Relaxed structures: amorphous Ge5Si5S45Te45

A learned potential made each cell by melting and quenching, and DFT then relaxed it at 0 K.

A cell of the glass, with its volume free (5 Ge, 45 S, 5 Si and 45 Te atoms), relaxed in r2SCAN+rVV10:
100
Lattice="14.4976 0 0 0 14.4976 0 0 0 14.4976" pbc="T T T"
Te 7.777 7.035 0.048
Te 4.74 4.17 0.17
S 14.004 10.172 0.433
Te 11.997 8.781 0.479
Te 3.555 0.053 0.711
Te 8.593 3.665 0.854
Te 4.451 8.732 0.871
S 8.384 13.478 0.895
Te 6.328 2.06 0.952
Te 0.982 13.631 1.075
Te 12.435 3.164 1.262
Te 12.488 12.74 1.634
Te 1.99 3.125 1.66
S 10.562 9.769 2.128
Te 1.65 5.879 2.221
Te 6.41 13.035 2.34
Te 5.075 5.811 2.542
Te 0.903 9.567 2.48
S 7.387 5.21 3.022
Te 7.32 9.145 2.969
Te 10.161 1.394 3.183
Te 14.197 2.596 3.317
Te 12.974 7.151 3.474
Te 0.982 12.197 3.451
Te 11.082 5.095 3.642
Te 3.835 2.249 4.133
Te 7.989 11.602 4.083
Te 12.351 14.253 4.113
Te 11.363 9.125 4.508
S 2.777 8.998 4.584
Te 5.64 8.005 4.848
Te 8.203 0.421 4.961
S 4.298 12.29 5.154
Te 7.546 3.833 5.456
S 2.115 3.17 5.623
S 1.414 0.035 5.672
Te 1.962 5.539 5.681
Te 8.067 6.627 5.797
Te 11.112 12.39 5.919
Ge 2.95 10.653 5.998
S 4.917 1.264 6.187
Te 12.348 4.369 6.196
Ge 3.55 14.048 6.303
S 12.506 2.14 6.538
S 0.814 11.203 6.576
S 4.026 6.084 6.882
S 12.341 7.686 6.93
Te 9.74 0.042 7.229
Si 1.073 13.197 7.317
S 4.271 10.065 7.71
S 7.173 7.912 7.771
Te 10.277 5.167 8.028
Te 8.467 3.129 8.134
S 2.919 13.365 8.347
S 1.344 8.117 8.375
S 13.798 13.684 8.417
S 9.748 9.81 8.576
Te 4.428 4.542 8.686
Ge 11.757 8.721 8.717
S 1.565 2.255 8.876
Te 7.593 12.403 9.003
S 6.322 14.422 9.104
S 8.486 8.273 9.233
Si 3.019 9.183 9.164
S 13.139 10.389 9.299
S 14.116 5.303 9.41
Ge 0.088 0.819 9.714
Si 0.361 9.283 9.879
S 1.908 10.652 10.324
S 4.422 8.089 10.361
Te 10.414 12.767 10.423
S 12.833 1.989 10.492
S 11.361 7.41 10.506
Te 3.289 5.972 10.742
Si 2.383 1.961 10.865
Si 13.256 6.553 10.923
Te 5.987 11.199 10.882
S 4.432 2.094 11.1
Ge 14.035 3.792 11.07
Te 4.968 13.855 11.14
S 1.387 0.116 11.405
S 9.77 0.343 11.373
S 0.05 8.093 11.642
Te 9.357 4.81 11.791
S 1.511 3.52 12.096
S 7.214 5.438 12.127
S 9.17 9.337 12.224
S 7.853 14.449 12.25
S 12.908 5.138 12.488
Te 11.025 10.688 13.01
S 9.694 2.884 13.286
S 7.632 9.343 13.521
S 8.034 12.839 13.458
S 4.507 12.649 13.747
S 3.279 7.203 13.837
Te 3.106 10.753 13.803
S 13.28 1.552 14.099
Te 11.566 14.365 14.137
S 9.988 6.602 14.188
S 1.378 6.764 14.463

A cell of the glass, with its volume free (5 Ge, 45 S, 5 Si and 45 Te atoms), relaxed in r2SCAN+rVV10:
100
Lattice="14.5461 0 0 0 14.5461 0 0 0 14.5461" pbc="T T T"
S 6.513 1.587 0.115
Te 1.162 0.959 0.345
Te 7.303 6.351 0.944
Te 9.806 13.277 0.974
S 13.689 13.492 1.014
Te 13.117 3.739 1.141
Te 3.468 7.048 1.079
Te 2.641 11.173 1.163
Te 4.66 0.606 1.278
Te 14.029 6.363 1.379
Te 5.675 12.598 1.433
Te 0.226 9.784 1.466
Te 9.99 6.702 1.573
Te 8.057 2.246 1.841
Te 6.793 4.455 2.854
S 10.684 14.36 2.946
S 7.164 10.004 3.154
Te 12.073 10.668 3.208
Te 12.956 13.409 3.209
S 0.308 1.965 3.525
S 2.061 4.978 3.506
S 8.377 11.607 3.46
S 2.559 13.512 3.719
S 13.066 4.744 4.161
Si 0.382 3.955 4.423
Te 1.521 9.47 4.447
Ge 1.917 0.927 4.618
S 3.853 1.979 4.81
Te 5.422 10.531 4.822
S 8.535 7.391 4.865
Te 10.114 10.833 5.055
Ge 3.127 4.052 5.235
Te 4.747 7.498 5.169
Te 9.338 2.188 5.315
Te 10.269 5.833 5.365
S 0.395 11.355 5.477
Si 1.921 12.819 5.656
S 6.142 0.067 6.033
S 4.901 5.022 5.986
Te 11.881 1.517 6.137
S 1.212 3.773 6.417
S 0.981 14.545 6.436
Te 0.725 7.665 6.59
Te 8.191 13.523 6.609
Te 7.019 7.541 6.767
S 3.467 12.114 6.936
S 11.604 13.773 6.91
Te 7.275 10.581 7.001
Te 11.693 7.481 7.209
Te 8.657 3.826 7.419
Ge 4.732 13.89 7.632
Te 12.637 4.407 8.297
S 9.51 7.762 8.422
S 3.58 1.05 8.534
S 3.942 9.337 8.593
S 7.41 1.989 8.663
Te 1.537 9.364 8.656
S 8.649 0.452 8.786
Te 14.14 2.133 8.961
S 13.969 12.438 8.957
Ge 12.122 13.701 9.113
Te 0.292 5.88 9.162
Te 10.006 10.63 9.235
S 5.798 13.015 9.4
S 5.342 5.807 9.469
S 9.102 6.344 9.8
Ge 4.81 7.915 10.093
S 12.366 1.087 10.216
Te 12.481 8.917 10.152
S 3.992 12.688 10.371
S 10.629 12.676 10.419
Si 3.435 0.221 10.513
S 6.543 9.185 10.616
S 2.677 3.758 10.896
S 1.416 0.336 11.138
Si 4.139 5.301 11.147
S 13.981 7.039 11.053
Te 13.826 11.362 11.193
S 1.504 10.789 11.314
S 3.281 7.211 11.579
Te 9.113 0.696 11.9
S 4.818 1.114 11.887
Te 8.319 7.948 11.866
S 11.724 4.35 12.113
S 8.65 3.134 12.385
Si 3.807 2.893 12.506
S 5.26 4.446 12.748
Te 13.703 3.218 13.018
S 8.147 11.49 13.128
Te 1.692 13.399 13.124
Te 5.872 12.281 13.215
S 10.198 3.813 13.442
Te 11.176 0.188 13.576
Te 10.935 7.267 13.578
S 13.654 9.808 13.697
Te 1.317 6.444 13.919
S 8.164 9.646 14.004
Te 11.256 9.968 14.024
S 2.847 2.841 14.39
Te 4.327 9.331 14.411

A cell of the glass, with its volume free (5 Ge, 45 S, 5 Si and 45 Te atoms), relaxed in r2SCAN+rVV10:
100
Lattice="14.6032 0 0 0 14.6032 0 0 0 14.6032" pbc="T T T"
S 5.082 0.962 0.151
S 0.912 7.354 0.538
S 11.28 3.24 0.694
Te 2.698 0.643 0.785
Te 0.297 4.96 0.817
S 14.326 0.86 0.901
Te 8.327 12.961 1.021
Te 12.248 10.215 1.117
S 4.307 4.34 1.244
S 3.449 9.959 1.166
Te 9.647 6.84 1.309
Te 6.68 4.233 1.723
Te 13.312 13.62 2.311
Te 10.352 4.398 2.61
Te 3.151 7.99 2.688
S 6.926 2.12 2.893
S 9.646 12.296 2.922
Te 11.568 8.85 3.432
S 7.718 9.766 3.606
Te 11.697 0.922 3.66
S 6.744 7.95 3.661
S 4.125 14.32 3.74
Te 0.857 9.893 3.819
Te 13.994 7.447 3.919
Te 3.789 2.038 4.32
S 4.89 8.301 4.42
S 1.898 5.838 4.544
Te 9.406 14.123 4.474
Te 0.918 13.236 4.558
Te 13.285 11.519 4.779
Ge 7.506 2.871 4.921
S 6.816 4.975 5.075
S 9.926 6.09 5.21
S 9.585 2.478 5.501
Te 5.58 13.465 5.539
S 7.731 10.446 5.564
Te 14.227 3.154 5.673
S 4.376 11.377 5.655
S 11.713 5.427 5.929
Te 12.709 0.965 6.43
Te 2.021 1.979 6.475
S 6.389 1.825 6.63
Ge 2.43 6.452 6.558
Ge 8.238 5.577 6.691
Te 2.354 12.119 6.812
Te 12.937 7.295 6.883
S 2.201 8.698 6.853
Te 9.126 9.17 7.057
S 4.501 5.94 7.273
S 7.553 7.477 7.701
S 7.85 13.515 7.925
Te 8.436 1.702 7.993
Te 11.414 12.377 8.125
Te 3.802 14.242 8.056
S 1.442 5.433 8.328
S 8.51 4.258 8.461
S 2.716 8.78 8.842
Te 14.091 12.464 8.79
Si 3.47 5.197 8.951
S 13.24 1.294 9.126
Te 11.304 6.651 9.179
Te 12.619 3.914 9.355
S 4.129 3.203 9.45
Te 0.933 1.898 9.679
S 0.901 8.568 9.771
S 5.548 11.638 9.845
Si 7.185 13.073 9.852
S 2.158 14.463 9.939
S 12.315 8.543 10.271
S 7.455 1.694 10.362
Te 10.601 13.776 10.385
S 6.089 0.195 10.588
Te 0.281 10.718 10.748
S 3.876 6.089 10.854
S 8.764 12.378 11.119
Te 10.746 2.967 11.335
Si 4.235 4.065 11.406
S 7.098 8.849 11.364
Si 5.684 10.426 11.582
S 3.681 9.732 11.933
Te 10.57 9.082 12.036
Te 11.537 5.366 12.481
S 6.012 3.864 12.576
S 2.817 3.082 12.672
Te 14.337 4.448 12.828
Te 13.243 12.595 12.997
Te 13.65 0.738 13.181
S 6.294 11.223 13.449
S 2.151 7.323 13.505
Si 7.179 9.24 13.486
Te 2.691 13.236 13.472
Te 8.824 5.586 13.65
Te 12.606 8.303 13.748
Ge 3.897 8.733 13.952
Ge 4.568 3.001 14.071
Te 9.35 2.327 14.16
Te 10.281 14.269 14.224
S 5.88 7.782 14.413
S 9.033 9.344 14.377
Te 0.774 11.667 14.589

A cell of the glass, with its volume free (5 Ge, 45 S, 5 Si and 45 Te atoms), relaxed in r2SCAN+rVV10:
100
Lattice="14.442 0 0 0 14.442 0 0 0 14.442" pbc="T T T"
Te 12.553 5.377 0.252
Te 12.73 12.229 0.44
Te 6.233 4.358 0.468
Te 12.621 1.605 0.58
S 8.613 4.85 0.643
Te 6.986 14.435 0.601
Si 2.287 2.476 0.993
Te 9.049 7.709 0.971
S 5.259 10.256 1.028
Te 13.842 9.417 1.232
Te 4.998 6.61 1.262
Te 9.974 1.381 1.37
S 9.281 10.171 1.459
Te 0.495 6.724 1.571
Te 3.002 10.675 1.742
S 4.007 1.966 2.15
S 0.901 2.939 2.557
Te 7.463 13.084 2.908
S 11.028 4.352 3.348
Te 11.046 10.768 3.344
S 0.049 13.634 3.527
Te 7.502 8.447 3.598
S 3.483 11.985 3.746
Te 10.847 0.667 3.832
Ge 2.726 2.691 3.855
Te 7.289 2.813 4.044
Te 11.628 6.552 4.123
Te 14.314 6.097 4.228
S 0.72 10.037 4.683
Te 6.338 0.38 4.752
S 3.855 8.594 4.833
S 3.453 4.523 4.859
Si 2.795 10.437 5.021
Ge 14.212 12.022 5.089
Te 9.915 3.149 5.211
Si 0.634 0.304 5.266
Te 6.887 6.309 5.312
Te 9.337 9.649 5.293
S 2.611 1.07 5.379
S 13.594 1.802 5.527
S 12.123 11.608 5.604
S 8.962 5.607 6.169
Te 9.09 12.498 6.558
Te 4.894 3.557 6.724
S 0.752 13.181 6.721
Si 4.409 9.062 6.868
Te 6.327 12.077 6.881
Te 0.11 3.479 7.078
S 3.2 10.833 7.094
Te 13.063 8.244 7.229
S 6.44 9.621 7.262
S 12.389 4.5 7.388
Te 10.284 0.384 7.831
Te 1.551 7.297 7.855
S 4.075 7.406 8.129
S 13.766 10.391 8.175
S 3.274 4.112 8.497
S 12.169 13.359 8.474
S 2.7 0.456 8.613
S 6.474 0.613 8.609
Te 8.74 3.443 8.884
Te 10.802 7.665 8.906
S 6.289 2.607 9.04
S 11.58 3.709 9.094
Te 7.526 6.989 9.53
S 13.316 0.017 9.734
S 8.521 10.569 9.661
Ge 2.948 2.326 9.803
S 14.144 10.01 10.115
Te 1.835 8.799 10.202
Te 4.865 11.876 10.225
Te 10.779 10.134 10.254
Te 2.419 13.314 10.377
Te 7.089 13.981 10.735
Te 9.453 1.473 10.77
S 1.07 2.795 10.969
Te 12.399 5.961 10.968
Te 7.098 9.29 11.152
Te 6.606 5.402 11.596
S 4.208 2.106 11.65
S 10.541 13.052 11.671
Ge 12.547 13.928 11.812
S 4.39 6.347 12.078
S 3.843 10.954 12.256
S 12.591 1.592 12.639
Si 2.36 2.484 12.639
S 13.753 4.713 12.795
Te 9.75 4.972 12.829
S 7.341 11.651 12.776
S 13.942 12.467 12.809
S 8.814 2.51 12.883
Te 12.345 8.129 12.943
S 9.742 7.671 13.014
Te 0.778 8.77 13.23
S 4.735 7.761 13.477
Ge 5.368 11.716 13.751
Te 10.037 11.672 13.91
S 1.675 0.988 14.033
S 2.608 4.074 14.055
S 4.739 13.737 14.435

A cell of the glass, with its volume free (5 Ge, 45 S, 5 Si and 45 Te atoms), relaxed in r2SCAN+rVV10:
100
Lattice="14.6503 0 0 0 14.6503 0 0 0 14.6503" pbc="T T T"
Te 11.223 9.402 0.002
S 3.453 0.784 0.117
S 7.063 0.952 0.051
Ge 4.741 10.916 0.122
Te 2.805 7.832 0.56
S 6.726 10.012 0.704
Te 14.493 2.899 1.087
Te 0.1 8.264 1.121
S 5.465 3.489 1.305
Te 13.659 12.445 1.434
Si 7.245 2.363 1.651
S 9.057 3.473 1.696
S 3.392 11.785 1.668
S 1.535 1.691 2.525
Te 11.206 10.442 2.513
S 10.401 0.16 2.667
Te 4.788 13.456 2.718
S 14.032 4.62 3.042
Te 5.929 6.605 3.14
Te 12.56 0.862 3.587
S 6.994 1.581 3.6
Te 9.032 8.953 3.617
Te 5.106 9.199 3.648
Te 0.595 12.666 3.666
Te 0.226 7.913 3.835
Ge 9 0.768 4.306
S 0.853 1.886 4.416
Te 11.75 3.357 4.374
Te 1.086 4.308 4.736
S 7.12 9.98 4.792
Te 4.12 6.388 5.239
Te 4.891 12.347 5.248
Te 11.58 6.968 5.259
Te 0.65 10.301 5.296
S 8.05 13.725 5.395
S 9.983 2.199 5.709
S 3.953 4.028 5.801
Te 10.969 9.591 5.941
Te 9.083 6.002 5.992
Te 2.626 13.497 6.432
Te 9.887 12.925 6.762
S 0.977 7.596 6.901
S 13.413 13.683 7.075
Te 5.154 8.392 7.889
Te 7.481 2.112 7.976
Te 5.114 4.019 7.996
S 13.042 2.547 8.051
S 9.567 4.979 8.113
Te 13.755 6.927 8.137
Te 12.967 9.885 8.081
S 6.191 0.099 8.181
Te 1.931 11.494 8.211
Te 0.015 0.678 8.308
Te 6.1 10.998 8.297
S 12.357 12.494 8.365
Te 9.948 0.437 8.539
S 9.171 8.666 8.944
Te 3.544 2.017 9.1
Ge 9.164 6.592 9.668
Te 3.181 7.718 9.7
S 12.703 3.522 9.776
Te 4.154 12.141 9.903
Te 11.119 9.743 10.179
S 2.009 3.374 10.329
S 7.192 5.907 10.478
Te 6.287 14.366 10.568
S 10.974 2.858 10.747
Te 14.542 7.074 10.916
Te 9.156 14.115 11.014
S 2.716 14.41 11.026
Te 0.656 9.674 11.143
S 10.785 6.239 11.178
Te 0.635 13.301 11.302
S 13.267 10.95 11.481
S 11.927 14.22 11.485
Te 3.776 5.578 11.558
S 6.414 9.344 11.577
S 8.154 10.361 11.89
Si 11.842 1.501 12.208
Ge 6.885 7.24 12.261
S 13.796 2.39 12.463
S 4.918 2.686 12.508
Te 2.511 2.079 12.766
S 8.522 3.849 12.83
Si 9.69 5.651 12.891
S 5.198 6.384 13.393
Te 11.176 11.869 13.356
S 5.592 12.502 13.431
S 1.607 12.628 13.518
S 3.401 9.533 13.617
S 8.583 7.281 13.697
S 14.636 1.061 13.807
Ge 7.537 11.418 13.789
S 10.825 1.47 14.119
Te 1.752 4.554 14.15
S 11.202 5.058 14.284
Si 9.895 3.359 14.382
Si 5.183 1.955 14.489
S 0.488 11.28 14.471
S 9.146 12.77 14.481

A cell of the glass, with its volume free (5 Ge, 45 S, 5 Si and 45 Te atoms), relaxed in r2SCAN+rVV10:
100
Lattice="14.5466 0 0 0 14.5466 0 0 0 14.5466" pbc="T T T"
Te 7.703 9.387 0.022
S 3.838 0.067 0.303
S 3.726 8.667 0.542
Te 10.175 11.457 0.585
S 1.605 5.779 0.702
Te 10.801 6.33 0.916
Ge 3.117 4.152 1.1
S 6.593 13.044 1.171
Si 0.496 1.954 1.646
Te 13.407 9.159 1.598
Si 3.092 6.976 1.679
S 11.36 13.366 1.654
Te 7.59 7.27 1.885
S 4.883 13.662 2
S 4.581 5.512 2.091
Te 7.061 1.736 2.232
Te 9.106 3.614 2.156
S 13.454 3.143 2.252
S 0.235 14.481 2.342
S 2.045 11.495 2.425
S 2.387 2.583 2.501
Ge 3.354 9.699 2.515
S 10.25 10.206 2.781
Te 13.416 6.744 2.885
Te 9.91 14.142 3.392
S 2.486 7.905 3.513
S 5.157 10.575 3.456
Te 0.041 10.702 3.547
Te 8.469 11.238 3.973
Te 5.56 2.866 4.3
Te 6.725 8.861 4.261
Ge 0.569 0.487 4.476
S 2.8 0.208 4.849
Te 11.343 7.331 4.792
Te 9.494 3.847 4.946
Te 13.639 2.614 4.984
Te 7.039 5.108 5.017
S 12.354 9.479 5.379
Te 11.46 13.367 5.519
S 3.419 5.173 5.687
S 0.074 13.504 6.062
S 0.117 6.009 6.299
Te 5.903 12.678 6.328
S 2.834 3.408 6.415
S 8.811 7.656 6.469
Te 7.969 14.479 6.525
Si 2.13 13.726 6.589
Te 9.79 11.511 6.821
Te 0.926 8.201 6.994
S 13.301 9.301 7.168
S 2.649 11.752 7.237
Te 6.334 2.007 7.307
Te 12.561 5.716 7.442
S 5.418 8.948 7.43
Te 13.642 1.732 7.844
Te 3.781 6.337 7.955
S 10.911 1.352 8.216
Te 9.249 4.883 8.227
S 2.784 0.327 8.271
Te 8.106 8.857 8.412
S 5.779 12.541 8.749
S 11.27 12.242 8.753
Ge 3.591 12.902 8.941
Te 2.742 3.968 9
Te 13.583 3.948 9.415
S 10.374 8.879 9.62
Te 4.56 9.556 9.578
S 7.003 1.437 9.655
Te 7.077 5.714 9.734
Te 10.227 2.794 9.868
S 0.662 9.985 9.955
Si 10.663 10.886 10.249
S 14.332 13.58 10.245
S 3.719 7.461 10.421
Te 5.982 3.227 10.84
S 6.436 9.905 10.97
S 3.174 12.437 11.053
S 0.824 0.573 11.153
Ge 0.963 11.878 11.155
S 8.952 11.712 11.32
S 2.18 4.852 11.416
Te 0.565 8.257 11.596
S 12.221 10.926 11.708
S 11.966 5.732 11.757
Te 12.336 8.299 12.085
S 12.444 1.766 12.216
Te 7.545 7.632 12.322
Te 10.544 13.144 12.505
Te 4.199 5.382 12.575
Si 14.174 0.775 12.929
Te 8.825 0.801 13.218
S 5.14 14.474 13.371
Te 5.842 12.061 13.595
Te 0.863 11.945 13.76
S 13.545 13.474 13.79
S 4.201 3.324 13.895
Te 12.767 5.077 13.886
Te 8.477 5.499 13.996
S 0.929 1.992 14.092
Te 11.042 2.146 14.215
